Relaxed structures: bilayer MgGa2Se4

The layers stand free in vacuum.

The bilayer (4 Ga, 2 Mg and 8 Se atoms), relaxed in r2SCAN+rVV10:
14
Lattice="3.8829 0 0 -1.9414 3.3627 0 0 0 37.8" pbc="T T F"
Se 0 0 7.665
Ga 0 2.242 8.746
Se 0 2.242 11.052
Mg 0 0 12.464
Se 1.941 1.121 13.876
Ga 1.941 1.121 16.182
Se 0 0 17.262
Se 1.941 1.121 20.538
Ga 0 0 21.618
Se 0 0 23.924
Mg 1.941 1.121 25.336
Se 0 2.242 26.748
Ga 0 2.242 29.054
Se 1.941 1.121 30.135

One layer alone (2 Ga, 1 Mg and 4 Se atoms), relaxed in r2SCAN+rVV10:
7
Lattice="3.8829 0 0 -1.9414 3.3627 0 0 0 37.8" pbc="T T F"
Se 1.941 1.121 20.536
Ga 0 0 21.617
Se 0 0 23.924
Mg 1.941 1.121 25.336
Se 0 2.242 26.748
Ga 0 2.242 29.055
Se 1.941 1.121 30.136
